Relaxed structures: R-3m RbHoO2(10-11) on P4mm BaTiO3(110)

4 cells of RbHoO2(10-11) on 4 of BaTiO3(110), with [01-1-1] along [1-11]; the film is strained by +4.9% and −4.1% in the plane and +0.2% along its normal. The learned potential PET-MAD placed the film on the substrate, for up to three pairs of terminations. DFT then relaxed up to 6 Å on each side of the interface, with the rest of the substrate held and the rest of the film rigid, and the same atoms of each slab alone.

The interface (28 Ba, 28 Ho, 140 O, 28 Rb and 28 Ti atoms), relaxed in r2SCAN+rVV10:
252
Lattice="4.0379 5.6231 0 -12.1137 5.6231 0 0 0 56" pbc="T T F"
O -2.065 1.396 6.948
O -10.14 7.019 6.948
O -6.102 7.019 6.948
O -2.065 7.019 6.948
Ba -8.078 5.618 7.969
Ba -4.04 5.618 7.969
Ba -0.002 5.618 7.969
Ba -8.078 11.241 7.969
O -4.111 2.929 8.131
O -0.073 2.929 8.131
O -8.149 8.552 8.131
O -4.111 8.552 8.131
Ti -1.979 2.592 8.212
Ti -10.055 8.215 8.212
Ti -6.017 8.215 8.212
Ti -1.979 8.215 8.212
O -6.12 4.353 9.455
O -2.082 4.353 9.455
O 1.956 4.353 9.455
O -6.12 9.976 9.455
O -2.053 1.456 9.619
O -10.129 7.079 9.619
O -6.091 7.079 9.619
O -2.053 7.079 9.619
Ti -10.01 5.542 10.925
Ti -5.972 5.542 10.925
Ti -1.935 5.542 10.925
Ti 2.103 5.542 10.925
O -8.167 5.612 10.923
O -4.129 5.612 10.923
O -0.091 5.612 10.923
O 3.947 5.612 10.923
Ba -4.022 2.79 10.968
Ba 0.016 2.79 10.968
Ba -8.06 8.413 10.968
Ba -4.022 8.413 10.968
O -2.063 1.406 12.351
O -6.101 4.217 12.351
O -2.063 4.217 12.351
O 1.974 4.217 12.351
O -10.139 7.029 12.351
O -6.101 7.029 12.351
O -2.063 7.029 12.351
O -6.101 9.841 12.351
Ti -5.989 2.812 13.756
O -4.123 2.812 13.756
Ti -1.951 2.812 13.756
O -0.085 2.812 13.756
Ba -12.101 5.623 13.756
Ba -8.063 5.623 13.756
Ba -4.025 5.623 13.756
Ba 0.013 5.623 13.756
Ti -10.026 8.435 13.756
O -8.161 8.435 13.756
Ti -5.989 8.435 13.756
O -4.123 8.435 13.756
O -2.063 1.406 15.162
O -6.101 4.217 15.162
O -2.063 4.217 15.162
O 1.974 4.217 15.162
O -10.139 7.029 15.162
O -6.101 7.029 15.162
O -2.063 7.029 15.162
O -6.101 9.841 15.162
Ba -4.025 2.812 16.568
Ba 0.013 2.812 16.568
Ti -10.026 5.623 16.568
O -8.161 5.623 16.568
Ti -5.989 5.623 16.568
O -4.123 5.623 16.568
Ti -1.951 5.623 16.568
O -0.085 5.623 16.568
Ti 2.087 5.623 16.568
O 3.953 5.623 16.568
Ba -8.063 8.435 16.568
Ba -4.025 8.435 16.568
O -2.063 1.406 17.974
O -6.101 4.217 17.974
O -2.063 4.217 17.974
O 1.974 4.217 17.974
O -10.139 7.029 17.974
O -6.101 7.029 17.974
O -2.063 7.029 17.974
O -6.101 9.841 17.974
Ti -5.989 2.812 19.38
O -4.123 2.812 19.38
Ti -1.951 2.812 19.38
O -0.085 2.812 19.38
Ba -12.101 5.623 19.38
Ba -8.063 5.623 19.38
Ba -4.025 5.623 19.38
Ba 0.013 5.623 19.38
Ti -10.026 8.435 19.38
O -8.161 8.435 19.38
Ti -5.989 8.435 19.38
O -4.123 8.435 19.38
O -6.09 4.139 20.744
O -6.126 9.832 20.718
O -2.095 1.483 20.79
O 1.956 4.255 20.807
O -6.064 7.015 20.781
O -10.177 7.115 20.762
O -2.03 4.235 20.859
O -2.055 7.006 20.867
Ba -3.952 2.833 22.083
Ba -4.116 8.453 22.134
O -0.132 0.065 22.179
Ti 2.06 5.524 22.187
Ti -10.097 5.614 22.197
O -8.198 5.619 22.15
O -4.051 5.604 22.249
Ti -1.938 5.608 22.191
Ti -5.953 5.705 22.208
O -0.071 5.672 22.236
Ba 0.064 2.792 22.258
Ba -8.081 8.374 22.35
O -6.231 9.931 23.392
O -6.173 4.18 23.498
O 1.96 4.361 23.623
O -6.129 6.831 23.564
O -2.047 1.422 23.744
O -10.215 6.973 23.729
O -1.991 6.973 23.737
O -1.902 4.242 23.806
Ti -5.661 2.89 24.635
Ba -8.265 5.268 24.806
Ti -1.962 2.709 24.974
Ba -8.09 11.055 25
O -0.017 2.777 25.246
O -3.91 3.04 25.172
Ba 0.117 5.463 25.16
O -8.356 8.382 25.212
Ba -4.116 6.235 25.376
Ti -10.217 8.052 25.537
O -5.441 8.668 25.685
O -2.659 8.499 26.003
Ti -6.889 7.931 26.265
O -6.548 6.157 26.602
O -10.045 6.572 26.556
O -1.958 1.793 26.659
O 1.765 3.538 27.086
O -1.235 4.983 27.502
Rb -4.637 2.293 27.636
Rb -8.317 3.949 27.735
Ho -0.56 2.96 27.987
O -7.183 8.403 28.017
O -4.017 6.802 28.138
Ho -9.332 7.62 28.653
Ho -6.039 6.388 28.84
Ho -2.973 5.09 28.919
Rb 2.25 5.485 29.116
O 0.754 1.748 29.398
O -2.173 3.069 29.502
O -5.094 4.495 29.533
O -8.2 5.944 29.535
Rb -6.703 10.188 30.077
Rb -3.327 8.549 30.384
Rb -0.182 7.16 30.509
O -8.919 8.498 30.679
O -2.692 5.789 30.921
O -5.778 7.164 30.906
O 0.295 4.438 31.062
Ho 1.17 2.487 31.605
Ho -1.712 3.816 31.679
Ho -4.819 5.243 31.74
Ho -7.899 6.678 31.67
O -0.835 1.95 32.498
O -3.866 3.369 32.494
O -6.874 4.771 32.474
O -9.912 6.174 32.466
Rb 0.859 6.075 33.156
Rb -2.169 7.481 33.156
Rb -5.198 8.887 33.156
Rb -8.226 10.293 33.156
O 1.573 3.185 33.822
O -1.455 4.591 33.822
O -4.483 5.997 33.822
O -7.512 7.402 33.822
Ho -0.488 2.691 34.633
Ho -3.517 4.097 34.633
Ho -6.545 5.503 34.633
Ho -9.573 6.909 34.633
O 0.477 0.791 35.444
O -2.551 2.197 35.444
O -5.58 3.603 35.444
O -8.608 5.008 35.444
Rb 2.199 4.935 36.111
Rb -0.83 6.341 36.111
Rb -3.858 7.746 36.111
Rb -6.886 9.152 36.111
O -0.115 3.45 36.777
O -3.144 4.856 36.777
O -6.172 6.262 36.777
O -9.201 7.668 36.777
Ho 0.852 1.551 37.588
Ho -2.177 2.957 37.588
Ho -5.205 4.363 37.588
Ho -8.234 5.768 37.588
O -1.212 1.056 38.399
O -4.24 2.462 38.399
O -7.269 3.868 38.399
O -10.297 5.274 38.399
Rb 0.51 5.2 39.066
Rb -2.518 6.606 39.066
Rb -5.547 8.012 39.066
Rb -8.575 9.418 39.066
O 1.224 2.31 39.733
O -1.804 3.716 39.733
O -4.833 5.122 39.733
O -7.861 6.527 39.733
Ho -0.837 1.817 40.543
Ho -3.866 3.222 40.543
Ho -6.894 4.628 40.543
Ho -9.923 6.034 40.543
O 1.137 6.945 41.354
O -1.891 8.351 41.354
O -4.92 9.757 41.354
O -7.948 11.162 41.354
Rb 1.85 4.06 42.021
Rb -1.179 5.466 42.021
Rb -4.207 6.871 42.021
Rb -7.236 8.277 42.021
O -0.502 2.572 42.698
O -3.528 3.981 42.689
O -6.559 5.384 42.698
O -9.585 6.793 42.689
Ho 0.478 0.676 43.497
Ho -2.567 2.092 43.494
Ho -5.579 3.488 43.497
Ho -8.623 4.903 43.494
O 2.422 5.771 44.272
O -0.62 7.155 44.312
O -3.635 8.583 44.272
O -6.677 9.966 44.312
Rb 0.125 4.172 45.222
Rb -5.932 6.984 45.222
Rb -2.896 5.532 45.386
Rb -8.953 8.344 45.386
O 0.794 1.368 45.665
O -2.28 2.779 45.662
O -5.263 4.18 45.665
O -8.337 5.591 45.662
Ho -1.305 0.831 46.323
Ho -7.362 3.642 46.323
Ho -4.369 2.151 46.404
Ho -10.425 4.962 46.404
O 0.772 6.078 47.239
O -5.285 8.89 47.239
O -2.338 7.576 47.295
O -8.395 10.387 47.295
Rb 1.697 4.306 48.965
Rb -4.36 7.117 48.965

The strained slab of R-3m RbHoO2(10-11) alone (28 Ho, 56 O and 28 Rb atoms), relaxed in r2SCAN+rVV10:
112
Lattice="4.0379 5.6231 0 -12.1137 5.6231 0 0 0 35.84" pbc="T T F"
Rb 1.055 5.999 6.819
Rb -4.989 8.826 6.839
O 1.937 4.059 8.342
O -1.007 5.365 8.288
O -4.118 6.87 8.348
O -7.058 8.185 8.298
Ho -0.019 3.673 9.247
Ho -3.009 5.178 9.172
Ho -6.076 6.486 9.248
Ho -9.063 7.996 9.174
O 0.967 1.742 9.891
O -2.118 3.146 9.878
O -5.093 4.551 9.889
O -8.175 5.96 9.877
Rb -0.452 7.432 10.209
Rb -6.506 10.247 10.219
Rb 2.594 5.98 10.333
Rb -3.463 8.79 10.339
O -2.726 5.783 11.23
O -8.782 8.597 11.233
O 0.286 4.355 11.264
O -5.77 7.166 11.265
Ho 1.246 2.424 12.046
Ho -1.799 3.834 12.043
Ho -4.811 5.235 12.046
Ho -7.856 6.647 12.044
O -0.815 1.95 12.82
O -3.846 3.352 12.828
O -6.872 4.762 12.82
O -9.903 6.164 12.828
Rb 0.863 6.08 13.488
Rb -2.165 7.486 13.488
Rb -5.194 8.892 13.488
Rb -8.222 10.298 13.488
O 1.577 3.19 14.155
O -1.451 4.596 14.155
O -4.479 6.002 14.155
O -7.508 7.407 14.155
Ho -0.484 2.696 14.966
Ho -3.513 4.102 14.966
Ho -6.541 5.508 14.966
Ho -9.569 6.914 14.966
O 0.481 0.796 15.776
O -2.547 2.202 15.776
O -5.576 3.608 15.776
O -8.604 5.013 15.776
Rb 2.203 4.94 16.443
Rb -0.826 6.346 16.443
Rb -3.854 7.751 16.443
Rb -6.882 9.157 16.443
O -0.111 3.455 17.11
O -3.14 4.861 17.11
O -6.168 6.267 17.11
O -9.197 7.673 17.11
Ho 0.856 1.556 17.921
Ho -2.173 2.962 17.921
Ho -5.201 4.368 17.921
Ho -8.23 5.773 17.921
O -1.208 1.062 18.731
O -4.236 2.467 18.731
O -7.265 3.873 18.731
O -10.293 5.279 18.731
Rb 0.514 5.205 19.398
Rb -2.514 6.611 19.398
Rb -5.543 8.017 19.398
Rb -8.571 9.423 19.398
O 1.228 2.315 20.065
O -1.8 3.721 20.065
O -4.829 5.127 20.065
O -7.857 6.532 20.065
Ho -0.833 1.821 20.876
Ho -3.862 3.227 20.876
Ho -6.89 4.633 20.876
Ho -9.919 6.039 20.876
O 1.141 6.95 21.686
O -1.887 8.356 21.686
O -4.915 9.761 21.686
O -7.944 11.167 21.686
Rb 1.854 4.065 22.353
Rb -1.175 5.471 22.353
Rb -4.203 6.876 22.353
Rb -7.232 8.282 22.353
O -0.498 2.577 23.031
O -3.525 3.986 23.021
O -6.555 5.389 23.031
O -9.581 6.798 23.021
Ho 0.482 0.681 23.829
Ho -2.563 2.097 23.827
Ho -5.575 3.493 23.829
Ho -8.619 4.908 23.827
O 2.426 5.776 24.605
O -0.616 7.16 24.644
O -3.631 8.588 24.605
O -6.673 9.972 24.644
Rb 0.129 4.177 25.555
Rb -5.928 6.989 25.555
Rb -2.892 5.537 25.718
Rb -8.949 8.349 25.718
O 0.798 1.373 25.997
O -2.276 2.784 25.995
O -5.259 4.185 25.997
O -8.333 5.596 25.995
Ho -1.301 0.836 26.655
Ho -4.365 2.156 26.736
Ho -7.358 3.647 26.655
Ho -10.421 4.967 26.736
O 0.776 6.083 27.572
O -2.334 7.581 27.627
O -5.281 8.895 27.572
O -8.391 10.392 27.627
Rb 1.701 4.311 29.297
Rb -4.356 7.122 29.297
